Relaxed structures from a DFT study of interstitial H in amorphous InGaZnO4 (cooled at 3 K/ps)

They can include metastable forms and reference structures, such as a clean host or a free molecule. Learned potentials proposed many of the starting structures, and made any amorphous part.

A periodic cell (24 Ga, 1 H, 24 In, 96 O and 24 Zn atoms, charge -1), relaxed in HSE06:
169
Lattice="12.7998 0 0 0 12.7998 0 0 0 12.7998" pbc="T T T"
In 1.54 2.463 0.114
O 6.977 11.428 0.071
O 4.147 6.494 0.231
O 1.665 11.862 0.343
O 6.445 8.729 0.351
O 9.627 10.436 0.567
O 11.507 12.325 0.704
O 1.841 4.747 0.833
In 9.93 6.395 0.852
O 11.362 7.776 0.868
Ga 3.537 8.135 0.916
O 4.571 3.562 0.96
O 1.723 8.163 1.015
O 12.473 2.084 1.062
O 8.977 4.532 1.216
O 4.575 10.875 1.24
Ga 3.652 5.096 1.314
O 11.656 4.996 1.418
O 12.623 9.837 1.429
Ga 0.237 11.586 1.443
In 3.268 12.569 1.413
O 5.184 0.637 1.616
Zn 9.602 12.341 1.637
In 10.718 3.209 1.804
O 6.525 6.218 1.762
Ga 6.263 11.847 1.772
O 2.256 1.544 1.89
O 9.696 1.451 1.973
Ga 5.137 2.363 2.227
Ga 0.524 5.196 2.159
In 10.567 9.247 2.19
Ga 7.505 4.795 2.285
Zn 6.831 8.331 2.316
O 8.903 7.875 2.378
O 6.852 3.057 2.57
O 4.382 8.243 2.562
Ga 0.809 8.674 2.601
O 7.707 12.693 2.638
In 0.485 1.524 3.03
O 6.478 10.386 3.019
O 3.574 5.309 3.099
O 0.578 6.781 3.08
O 10.05 11.085 3.143
O 0.294 12.098 3.212
O 0.807 3.866 3.393
In 4.305 10.131 3.432
In 8.503 1.721 3.638
O 3.28 11.996 3.575
O 11.998 8.877 3.748
O 2.046 9.508 3.789
O 4.355 2.578 3.875
O 10.178 3.201 4.058
Zn 2.659 3.774 4.086
O 7.938 5.07 4.053
In 4.685 6.702 4.101
In 8.136 11.258 4.087
Zn 8.512 7.04 4.196
Ga 12.016 7.147 4.337
O 6.544 7.703 4.32
O 10.421 6.378 4.429
Zn 6.263 3.79 4.459
Zn 3.84 0.807 4.583
In 11.239 11.98 4.617
Zn 12.109 3.076 4.699
O 9.252 0.151 5.006
In 1.608 11.37 4.967
O 7.272 2.358 5.207
O 2.092 1.67 5.321
H 1.253 1.171 5.41
In 9.628 4.714 5.415
O 5.381 5.152 5.438
Zn 1.848 8.367 5.427
O 8.33 9.752 5.42
O 4.872 10.031 5.507
O 5.525 0.033 5.589
O 3.469 7.405 5.701
O 0.316 7.15 5.834
O 0.041 12.579 5.771
O 2.297 4.546 5.852
In 6.533 8.9 6.045
O 12.044 4.412 6.105
O 10.9 10.594 6.107
Ga 0.818 5.431 6.321
Ga 6.048 1.614 6.371
O 8.513 6.404 6.373
O 1.3 9.892 6.519
O 2.963 12.187 6.472
Zn 4.051 4.242 6.57
Ga 4.648 11.513 6.565
Zn 6.683 5.822 6.713
Zn 8.779 0.541 6.835
O 4.461 2.397 6.846
Zn 12.197 9.455 6.948
Ga 9.303 10.115 7.006
In 2.682 1.297 7.404
Ga 3.926 7.266 7.448
O 5.758 7.484 7.443
O 9.591 4.024 7.471
Zn 12.318 12.445 7.625
O 7.247 1.452 7.72
Zn 9.635 7.179 7.735
O 8.606 11.635 7.789
O 7.525 9.345 7.877
Zn 11.614 4.733 8.027
O 10.326 8.929 8.016
O 10.213 1.009 8.135
O 3.913 5.505 8.09
O 0.814 0.907 8.228
O 0.715 5.607 8.21
O 5.075 11.123 8.316
O 6.492 4.756 8.351
Zn 1.837 9.783 8.486
Ga 9.97 2.676 8.691
Zn 8.321 4.888 8.76
O 3.151 8.266 8.764
O 0.09 8.952 8.767
O 10.938 6.263 8.946
Zn 6.964 11.011 8.905
O 11.481 11.389 8.94
O 2.335 2.935 8.999
Zn 2.252 4.871 8.99
O 3.992 0.759 9.143
In 6.78 8.033 9.293
O 11.543 3.299 9.434
O 8.437 6.756 9.393
Zn 12.738 7.119 9.377
In 9.642 12.258 9.54
In 6.824 1.982 9.604
Ga 5.106 5.112 9.551
Ga 11.325 9.644 9.659
Ga 3.98 11.794 9.682
In 0.471 2.176 9.752
O 2.293 11.134 9.825
O 8.595 3.15 9.887
O 7.467 12.629 10.022
O 5.129 3.28 10.103
Ga 3.587 2.226 10.159
O 5.513 6.779 10.436
O 3.254 5.366 10.595
Ga 9.899 6.857 10.586
O 6.658 9.662 10.638
In 3.36 7.493 10.702
O 9.687 10.326 10.651
O 11.282 8.072 10.792
O 1.186 7.185 11.107
Zn 1.071 11.786 11.218
O 0.664 3.742 11.34
O 4.902 11.748 11.294
O 10.283 0.073 11.412
O 0.3 0.925 11.405
Zn 11.595 4.094 11.398
O 12.396 10.408 11.434
O 10.163 5.33 11.614
Ga 6.529 12.668 11.606
O 6.641 1.696 11.72
Zn 1.634 5.393 11.777
O 3.222 1.953 11.872
O 6.846 4.641 11.945
In 8.684 3.749 11.964
Zn 5.465 3.207 12.136
O 8.62 7.387 12.077
O 3.854 8.988 12.063
In 8.241 9.489 12.096
Ga 10.781 11.165 12.059
O 10.472 2.73 12.325
Ga 5.337 10.123 12.295
Ga 11.494 1.121 12.435
In 0.024 8.505 12.386
In 6.406 6.637 12.5

A periodic cell (24 Ga, 24 In, 96 O and 24 Zn atoms), relaxed in r2SCAN:
168
Lattice="12.7998 0 0 0 12.7998 0 0 0 12.7998" pbc="T T T"
In 1.544 2.435 0.049
O 6.973 11.393 0.042
O 4.095 6.467 0.297
O 1.614 11.925 0.342
O 6.395 8.691 0.386
O 9.603 10.426 0.61
O 11.461 12.327 0.726
O 1.814 4.705 0.896
In 9.919 6.382 0.895
Ga 3.477 8.111 0.949
O 4.634 3.591 0.97
O 11.383 7.756 0.962
O 1.653 8.112 1.095
O 12.567 2.008 1.225
O 8.98 4.501 1.249
O 4.572 10.819 1.21
In 3.336 12.544 1.27
Ga 3.634 5.051 1.382
O 5.261 0.599 1.478
O 11.664 4.982 1.461
O 12.61 9.897 1.523
Ga 0.208 11.654 1.479
O 2.529 1.635 1.75
Ga 6.273 11.786 1.748
Zn 9.575 12.31 1.673
In 10.76 3.171 1.826
O 6.472 6.169 1.812
O 9.765 1.407 2.086
Ga 5.197 2.306 2.148
Ga 0.523 5.176 2.204
In 10.524 9.23 2.231
Ga 7.486 4.753 2.298
Zn 6.784 8.293 2.347
O 8.861 7.843 2.424
O 6.93 2.977 2.525
O 4.293 8.219 2.611
O 7.704 12.66 2.62
Ga 0.762 8.661 2.667
O 6.427 10.361 3.037
In 0.946 1.536 3.075
O 3.467 5.215 3.181
O 0.592 6.689 3.235
O 9.991 11.051 3.189
O 0.27 12.33 3.208
O 0.697 3.691 3.405
In 4.232 10.144 3.428
O 3.253 12.038 3.465
In 8.453 1.692 3.647
O 4.542 2.552 3.848
O 11.967 8.838 3.788
O 1.976 9.586 3.818
O 10.324 3.164 4.142
O 7.903 5.031 4.077
In 4.612 6.673 4.121
In 8.04 11.253 4.14
Zn 2.715 3.659 4.245
Zn 8.478 7.034 4.24
O 6.484 7.686 4.334
Zn 6.179 3.743 4.445
O 10.406 6.296 4.435
Ga 11.982 7.123 4.433
Zn 3.883 0.799 4.509
Zn 12.118 3.559 4.708
In 11.119 11.882 4.698
O 2.085 1.767 4.874
O 9.185 0.125 5.043
In 1.541 11.502 4.959
O 7.306 2.407 5.252
O 8.285 9.718 5.446
In 9.51 4.674 5.458
O 5.35 5.146 5.452
Zn 1.866 8.504 5.484
O 4.757 10.045 5.523
O 5.593 0.007 5.56
O 3.359 7.357 5.739
O 12.682 12.599 5.769
O 2.218 4.52 5.952
O 0.272 7.316 5.955
In 6.448 8.917 6.05
O 12.09 4.617 6.233
O 10.862 10.449 6.157
Ga 6.005 1.63 6.349
O 2.97 12.371 6.296
O 8.474 6.448 6.367
Ga 0.877 5.616 6.462
Zn 4.033 4.302 6.631
O 1.298 10.02 6.562
Ga 4.604 11.571 6.557
O 4.374 2.419 6.727
Zn 6.655 5.84 6.712
Zn 8.708 0.548 6.858
Zn 12.211 9.342 6.94
In 2.465 1.466 7.115
Ga 9.237 10.068 7.064
O 5.702 7.485 7.447
O 9.562 4.049 7.501
Ga 3.869 7.291 7.485
Zn 12.224 12.431 7.631
O 7.18 1.449 7.719
Zn 9.589 7.153 7.774
O 8.571 11.633 7.8
O 7.445 9.373 7.901
O 0.715 0.966 8.112
O 10.173 1.009 8.133
Zn 11.608 4.785 8.11
O 3.868 5.529 8.145
O 10.226 8.908 8.136
O 6.468 4.773 8.341
O 0.72 5.71 8.33
O 4.994 11.119 8.301
Zn 1.785 9.824 8.526
Ga 9.954 2.679 8.697
Zn 8.28 4.882 8.831
O 3.093 8.299 8.792
O 0.047 8.961 8.785
O 2.272 2.965 8.897
Zn 6.889 11.04 8.896
O 3.94 0.766 9.006
O 10.897 6.286 9.012
O 11.45 11.413 8.996
Zn 2.218 4.887 9.09
In 6.728 8.039 9.312
O 8.386 6.75 9.436
O 11.516 3.315 9.461
Zn 12.702 7.155 9.487
In 6.801 1.975 9.615
Ga 5.1 5.118 9.571
In 9.584 12.268 9.567
In 0.446 2.173 9.721
Ga 11.266 9.646 9.672
Ga 3.923 11.855 9.667
O 2.237 11.177 9.843
O 8.587 3.14 9.915
Ga 3.551 2.216 10.015
O 5.1 3.273 10.041
O 7.402 12.621 10.034
O 5.467 6.784 10.462
Ga 9.858 6.865 10.636
O 3.235 5.341 10.672
In 3.317 7.485 10.721
O 6.565 9.664 10.671
O 9.634 10.335 10.686
O 11.255 8.086 10.854
O 1.156 7.187 11.175
Zn 1.021 11.786 11.229
O 0.652 3.755 11.341
O 4.824 11.783 11.312
O 10.258 0.095 11.434
O 0.295 0.962 11.427
Zn 11.587 4.122 11.413
O 12.366 10.424 11.474
Ga 6.469 12.685 11.636
O 6.63 1.719 11.743
O 10.137 5.315 11.652
O 3.259 2.029 11.769
O 6.805 4.625 11.909
Zn 1.612 5.402 11.852
In 8.652 3.71 12.008
Zn 5.35 3.19 12.073
O 8.611 7.387 12.126
O 3.772 8.979 12.099
In 8.188 9.492 12.131
Ga 10.734 11.17 12.082
Ga 5.291 10.087 12.258
O 10.519 2.729 12.404
In 12.795 8.532 12.443
Ga 11.492 1.11 12.475
In 6.36 6.6 12.536
